Relaxed structures: In0.125Al0.8125Ga0.0625N/Al0.875Ga0.125N on AlN(10−10)

Each layer is strained to the substrate's lattice, and an alloy is one quasirandom cell.

Bulk In0.125Al0.8125Ga0.0625N, strained in its (10-10) plane (13 Al, 1 Ga, 2 In and 16 N atoms), relaxed in r2SCAN+rVV10:
32
Lattice="9.94 0 0 0 6.204 0 0 -3.102 5.5509" pbc="T T T"
N 5.851 1.518 0.882
Al 8.627 1.541 0.937
N 0.637 4.654 0.888
Al 3.662 4.657 0.939
N 5.563 4.692 0.89
Al 8.691 4.654 0.904
In 3.75 1.55 0.951
N 0.572 1.548 1.065
Al 1.164 -0.011 1.878
Al 6.245 -0.026 1.851
N 8.109 -0.033 1.863
Al 1.162 3.112 1.877
Ga 6.242 3.136 1.857
N 8.163 3.124 1.864
N 3.039 -0.119 1.958
N 3.044 3.224 1.954
N 0.546 0.135 3.62
N 0.559 2.968 3.625
Al 3.75 0.015 3.679
N 5.651 0.012 3.663
Al 8.635 0.023 3.687
Al 3.738 3.09 3.684
N 5.627 3.092 3.709
Al 8.649 3.074 3.694
N 3.279 -1.546 4.497
N 8.135 -1.554 4.622
In 1.186 -1.546 4.634
Al 6.238 -1.55 4.595
Al 1.211 1.549 4.614
N 3.129 1.549 4.64
Al 6.184 1.55 4.637
N 8.059 1.549 4.657

A superlattice of the two layers (54 Al, 6 Ga, 4 In and 64 N atoms), relaxed in r2SCAN:
128
Lattice="9.94 0 0 0 6.204 0 0 0 21.9082" pbc="T T T"
N 0.656 1.549 0.873
In 3.697 1.55 0.883
N 5.804 1.514 0.905
Al 8.686 1.543 0.929
N 0.643 4.656 0.927
Al 3.667 4.658 0.98
N 5.56 4.693 0.987
Al 8.708 4.656 0.955
Al 1.183 0.013 1.844
Al 1.181 3.09 1.842
Ga 6.244 3.113 1.881
N 8.177 3.104 1.87
Al 6.247 6.198 1.883
N 8.121 6.194 1.87
N 3.055 3.208 1.965
N 3.049 6.101 1.971
N 0.555 0.152 3.59
N 0.568 2.954 3.594
Al 3.76 0.019 3.691
N 5.661 0.015 3.69
Al 8.645 0.03 3.69
Al 3.748 3.086 3.695
N 5.637 3.089 3.732
Al 8.658 3.069 3.696
N 3.286 4.658 4.514
Al 1.223 1.55 4.606
In 1.189 4.658 4.6
Al 6.244 4.654 4.608
N 8.149 4.651 4.62
N 3.135 1.549 4.654
Al 6.193 1.551 4.652
N 8.068 1.55 4.657
N 0.643 1.552 6.429
N 5.569 1.589 6.446
Al 8.699 1.553 6.445
N 5.846 4.62 6.442
Al 3.67 1.554 6.5
Al 8.643 4.644 6.484
In 3.74 4.651 6.533
N 0.593 4.65 6.605
Al 1.169 0.017 7.426
Ga 6.247 0.035 7.408
N 8.172 0.025 7.4
Al 1.17 3.083 7.426
Al 6.249 3.074 7.399
N 8.117 3.067 7.398
N 3.048 0.138 7.535
N 3.042 2.964 7.538
N 5.643 3.104 9.198
Al 8.635 3.106 9.217
N 0.552 3.213 9.174
N 0.565 6.093 9.18
Al 8.648 6.195 9.226
Al 3.741 0.012 9.269
Al 3.754 3.089 9.262
N 5.621 6.2 9.252
Al 1.226 4.65 10.13
N 3.132 4.648 10.149
Al 6.18 4.646 10.147
N 8.048 4.651 10.112
N 8.098 1.549 10.171
In 1.231 1.555 10.22
N 3.339 1.554 10.227
Al 6.185 1.555 10.166
N 5.591 4.649 11.947
Al 3.766 1.551 12.029
N 5.648 1.553 11.99
Al 8.626 1.55 12.013
N 0.704 4.652 11.963
Al 3.692 4.651 11.966
Ga 8.683 4.652 11.952
N 0.554 1.55 12.197
N 3.124 0 12.889
N 8.061 0.009 12.919
Al 1.227 3.114 12.94
N 3.123 3.1 12.891
Al 6.184 3.118 12.884
N 8.062 3.091 12.92
Al 1.227 6.19 12.939
Al 6.183 6.186 12.88
N 0.64 3.119 14.726
Al 3.694 3.109 14.693
N 5.578 3.144 14.665
Al 8.686 3.115 14.697
N 0.64 6.187 14.725
Al 3.694 6.197 14.692
N 5.578 6.162 14.663
Al 8.686 6.19 14.696
Al 1.226 1.551 15.603
N 3.123 1.551 15.591
Ga 6.184 1.551 15.59
N 8.131 1.551 15.568
Al 1.22 4.653 15.631
N 3.11 4.653 15.594
Al 6.191 4.653 15.599
N 8.086 4.653 15.612
N 0.701 1.552 17.415
Al 3.688 1.552 17.399
N 5.583 1.552 17.44
Ga 8.69 1.552 17.424
N 0.622 4.653 17.412
Al 3.71 4.654 17.374
N 5.602 4.653 17.394
Al 8.669 4.653 17.41
Al 1.231 3.117 18.312
N 3.121 3.125 18.28
Al 6.176 3.109 18.314
N 8.064 3.141 18.347
Al 1.23 6.19 18.311
N 3.12 6.183 18.279
Al 6.177 6.199 18.31
N 8.064 6.166 18.346
N 5.583 0.035 20.098
N 0.627 3.123 20.098
Al 3.692 3.122 20.072
N 5.584 3.07 20.108
Al 8.685 3.116 20.126
N 0.627 6.184 20.097
Al 3.692 6.187 20.069
Al 8.685 6.191 20.123
N 3.037 1.552 20.811
Al 6.246 1.548 20.999
Al 1.175 1.551 20.968
N 8.131 1.551 21.017
Al 1.217 4.655 21.033
N 3.123 4.655 21.048
Ga 6.183 4.659 21.051
N 8.136 4.654 21.065
